Relaxed structures: P63mc GaN(10-10) on Pmc21 AlGaN2(010) [wurtzite (10-10)]

1 cell of GaN(10-10) on 1 of AlGaN2(010), with [1-210] along [100]; the film is strained by −1.3% and −1.8% in the plane and +1.1% along its normal. The learned potential PET-MAD placed the film on the substrate, for up to three pairs of terminations. DFT then relaxed up to 6 Å on each side of the interface, with the rest of the substrate held and the rest of the film rigid, and the same atoms of each slab alone.

The interface (8 Al, 22 Ga and 30 N atoms), relaxed in r2SCAN+rVV10:
60
Lattice="3.1415 0 0 0 5.0877 0 0 0 53.76" pbc="T T F"
N 0 1.965 7.238
Ga 3.141 0.17 7.451
Al 1.572 2.531 8
N 1.571 4.422 8.107
N 1.57 1.895 9.842
Al 1.571 0.012 9.926
Ga 3.141 2.53 10.77
N 3.141 4.499 10.751
Ga 0 0.002 12.609
N 0 1.963 12.638
Al 1.571 2.544 13.51
N 1.571 4.433 13.548
Al 1.571 0 15.313
N 1.571 1.889 15.275
Ga 0 2.546 16.214
N 0 4.507 16.185
Ga 0 0.002 18.044
N 0 1.963 18.073
Al 1.571 2.544 18.945
N 1.571 4.433 18.983
Al 1.571 0 20.748
N 1.571 1.889 20.71
Ga 0 2.546 21.649
N 0 4.507 21.62
Ga 0 0.004 23.475
N 0 1.962 23.501
Al 1.571 2.546 24.373
N 1.571 4.437 24.408
N 1.571 1.894 26.137
Al 1.57 0.004 26.176
N 3.141 4.506 27.048
Ga 0 2.554 27.067
Ga 3.141 0.016 28.901
N 3.141 1.951 28.904
Ga 1.57 2.562 29.842
N 1.57 4.494 29.842
Ga 1.57 0.02 31.68
N 1.57 1.95 31.675
Ga 3.14 2.563 32.615
N 3.14 4.494 32.618
N 3.14 1.952 34.449
Ga 3.141 0.018 34.455
Ga 1.569 2.562 35.395
N 1.57 4.496 35.401
Ga 1.57 0.018 37.24
N 1.569 1.952 37.234
Ga 3.14 2.562 38.18
N 3.141 4.496 38.186
Ga 3.141 0.018 40.025
N 3.14 1.952 40.019
Ga 1.569 2.562 40.965
N 1.57 4.496 40.971
Ga 1.572 0.005 42.82
N 1.569 1.942 42.802
Ga 3.141 2.579 43.695
N 0.002 4.5 43.758
N 0.001 1.929 45.585
Ga 0.002 0.006 45.676
Ga 1.571 2.728 46.248
N 1.572 4.511 46.535

The strained slab of P63mc GaN(10-10) alone (14 Ga and 14 N atoms), relaxed in r2SCAN+rVV10:
28
Lattice="3.1415 0 0 0 5.0877 0 0 0 30.72" pbc="T T F"
N 3.14 1.964 6.541
Ga 3.14 0.179 6.808
Ga 1.569 2.547 7.387
N 1.569 4.472 7.483
N 1.569 1.956 9.315
Ga 1.569 0.037 9.369
Ga 3.139 2.551 10.246
N 3.14 4.488 10.268
Ga 3.14 0.02 12.105
N 3.138 1.954 12.099
Ga 1.568 2.564 13.044
N 1.569 4.498 13.051
Ga 1.569 0.02 14.89
N 1.567 1.954 14.884
Ga 3.139 2.564 15.83
N 3.14 4.498 15.836
Ga 3.14 0.02 17.675
N 3.138 1.954 17.669
Ga 1.568 2.564 18.615
N 1.569 4.498 18.621
Ga 1.571 0.007 20.47
N 1.568 1.944 20.452
Ga 3.14 2.581 21.345
N 0 4.502 21.408
N 0 1.931 23.235
Ga 0.001 0.008 23.326
Ga 1.57 2.729 23.898
N 1.571 4.513 24.185
